Relaxed crystal structures

ThMgPb (I4/mmm), relaxed in r2SCAN:
{"group": "I4/mmm", "cell": {"a": 4.509, "c": 16.505}, "sites": [["Th", "4e", 0, 0, 0.1713], ["Mg", "4c", 0, 0.5, 0], ["Pb", "4e", 0, 0, 0.3712]]}
